Relaxed structures: Ir(001) on GeO2(0001) (quartz structure)

The metal film is strained to fit the substrate, and the learned potential PET-MAD placed it. DFT then relaxed the substrate's upper half and the film's two nearest planes, with the rest of the film rigid.

The substrate's slab alone (45 Ge and 90 O atoms), relaxed in r2SCAN+rVV10:
135
Lattice="-7.3856 4.2641 0 -2.4619 -12.7923 0 0 0 34.4491" pbc="T T F"
O -6.959 -7.739 5.5
O -2.035 -7.739 5.5
O -4.497 -3.475 5.5
O -6.959 0.789 5.5
O -2.035 0.789 5.5
O -9.351 -6.284 5.597
O -4.427 -6.284 5.597
O -6.889 -2.02 5.597
O -1.965 -2.02 5.597
O -4.427 2.245 5.597
O -4.455 -9.093 5.665
O -6.916 -4.829 5.665
O -1.993 -4.829 5.665
O -4.455 -0.565 5.665
O -6.916 3.699 5.665
Ge -6.109 -9.1 6.151
Ge -8.541 -7.676 6.218
Ge -3.617 -7.676 6.218
Ge -8.571 -4.836 6.151
Ge -3.647 -4.836 6.151
Ge -6.079 -3.411 6.218
Ge -1.155 -3.411 6.218
Ge -6.109 -0.572 6.151
Ge -1.185 -0.572 6.151
Ge -3.617 0.853 6.218
O -6.127 -9.071 7.902
O -8.588 -4.806 7.902
O -3.665 -4.806 7.902
O -6.127 -0.542 7.902
O -1.203 -0.542 7.902
O -8.482 -7.591 7.98
O -3.558 -7.591 7.98
O -6.02 -3.327 7.98
O -1.096 -3.327 7.98
O -3.558 0.937 7.98
Ge -7.49 -8.69 8.916
Ge -2.567 -8.69 8.916
Ge -5.029 -4.426 8.916
Ge -7.49 -0.162 8.916
Ge -2.567 -0.162 8.916
O -3.612 -10.022 9.336
O -6.074 -5.758 9.336
O -1.15 -5.758 9.336
O -3.612 -1.494 9.336
O -6.074 2.77 9.336
O -6.797 -8.183 10.434
O -1.874 -8.183 10.434
O -4.335 -3.919 10.434
O -6.797 0.345 10.434
O -1.874 0.345 10.434
Ge -3.568 -10.935 10.822
Ge -6.03 -6.671 10.822
Ge -8.492 -2.407 10.822
Ge -3.568 -2.407 10.822
Ge -6.03 1.858 10.822
O -9.293 -6.887 11.302
O -4.37 -6.887 11.302
O -6.831 -2.623 11.302
O -1.908 -2.623 11.302
O -4.369 1.641 11.302
O -4.37 -10.2 12.193
O -6.832 -5.936 12.193
O -1.908 -5.936 12.193
O -4.37 -1.672 12.193
O -6.832 2.592 12.193
Ge -6.024 -10.434 12.684
Ge -8.486 -6.17 12.684
Ge -3.562 -6.17 12.684
Ge -6.024 -1.906 12.684
Ge -1.101 -1.906 12.684
O -6.577 -8.871 13.228
O -9.038 -4.607 13.228
O -4.114 -4.607 13.228
O -6.577 -0.343 13.228
O -1.653 -0.343 13.228
O -8.694 -7.241 14.056
O -3.771 -7.241 14.056
O -6.233 -2.977 14.056
O -1.309 -2.977 14.056
O -3.771 1.288 14.056
Ge -7.667 -8.551 14.562
Ge -2.743 -8.551 14.562
Ge -5.205 -4.287 14.562
Ge -7.667 -0.023 14.562
Ge -2.743 -0.023 14.562
O -3.662 -9.981 14.946
O -6.124 -5.717 14.946
O -1.2 -5.717 14.946
O -3.662 -1.453 14.946
O -6.124 2.812 14.946
O -6.885 -8.122 16.061
O -1.961 -8.122 16.061
O -4.423 -3.858 16.061
O -6.885 0.406 16.061
O -1.961 0.406 16.061
Ge -3.774 -10.818 16.47
Ge -6.236 -6.554 16.47
Ge -1.312 -6.554 16.47
Ge -3.774 -2.29 16.47
Ge -6.236 1.974 16.47
O -2.331 -11.132 17.41
O -4.793 -6.868 17.41
O -7.255 -2.604 17.41
O -2.331 -2.604 17.41
O -4.793 1.66 17.41
O -4.785 -9.825 17.482
O -7.247 -5.561 17.482
O -2.323 -5.561 17.482
O -4.785 -1.297 17.482
O -7.247 2.967 17.482
Ge -2.377 -11.231 19.169
Ge -4.826 -9.837 19.231
Ge -4.839 -6.967 19.169
Ge -7.288 -5.572 19.231
Ge -2.364 -5.572 19.231
Ge -7.301 -2.703 19.169
Ge -2.377 -2.703 19.169
Ge -4.826 -1.308 19.231
Ge -4.839 1.561 19.169
Ge -7.288 2.956 19.231
O -5.647 -8.402 19.721
O -8.109 -4.138 19.721
O -3.186 -4.138 19.721
O -5.647 0.127 19.721
O -0.724 0.127 19.721
O -8.151 -6.972 19.785
O -3.227 -6.972 19.785
O -5.689 -2.708 19.785
O -0.765 -2.708 19.785
O -3.227 1.556 19.785
O -3.225 -9.896 19.889
O -5.687 -5.632 19.889
O -8.149 -1.368 19.889
O -3.225 -1.368 19.889
O -5.687 2.896 19.889

The strained film alone (60 Ir atoms), relaxed in r2SCAN+rVV10:
60
Lattice="-7.3856 4.2641 0 -2.4619 -12.7923 0 0 0 34.4491" pbc="T T F"
Ir -3.347 -10.11 22.152
Ir -5.973 -9.542 22.152
Ir -8.599 -8.973 22.152
Ir -2.854 -7.552 22.152
Ir -5.48 -6.983 22.152
Ir -8.106 -6.415 22.152
Ir -2.362 -4.993 22.152
Ir -4.988 -4.425 22.152
Ir -7.614 -3.856 22.152
Ir -1.869 -2.435 22.152
Ir -4.495 -1.866 22.152
Ir -7.121 -1.298 22.152
Ir -1.377 0.124 22.152
Ir -4.003 0.692 22.152
Ir -6.629 1.261 22.152
Ir -2.279 -11.674 24.028
Ir -4.905 -11.105 24.028
Ir -1.787 -9.116 24.028
Ir -4.413 -8.547 24.028
Ir -7.039 -7.978 24.028
Ir -1.294 -6.557 24.028
Ir -3.92 -5.989 24.028
Ir -6.546 -5.42 24.028
Ir -0.802 -3.999 24.028
Ir -3.428 -3.43 24.028
Ir -6.054 -2.862 24.028
Ir -0.31 -1.44 24.028
Ir -2.936 -0.872 24.028
Ir -5.562 -0.303 24.028
Ir -5.069 2.255 24.028
Ir -3.346 -10.11 26.001
Ir -5.972 -9.541 26.001
Ir -8.598 -8.973 26.001
Ir -2.853 -7.551 26.001
Ir -5.479 -6.983 26.001
Ir -8.105 -6.414 26.001
Ir -2.361 -4.993 26.001
Ir -4.987 -4.424 26.001
Ir -7.613 -3.856 26.001
Ir -1.869 -2.434 26.001
Ir -4.495 -1.866 26.001
Ir -7.121 -1.297 26.001
Ir -1.376 0.124 26.001
Ir -4.002 0.693 26.001
Ir -6.628 1.261 26.001
Ir -2.279 -11.673 27.918
Ir -4.905 -11.105 27.918
Ir -1.787 -9.115 27.918
Ir -4.413 -8.546 27.918
Ir -7.039 -7.978 27.918
Ir -1.294 -6.556 27.918
Ir -3.92 -5.988 27.918
Ir -6.546 -5.419 27.918
Ir -0.802 -3.998 27.918
Ir -3.428 -3.43 27.918
Ir -6.054 -2.861 27.918
Ir -0.31 -1.44 27.918
Ir -2.936 -0.871 27.918
Ir -5.562 -0.302 27.918
Ir -5.069 2.256 27.918
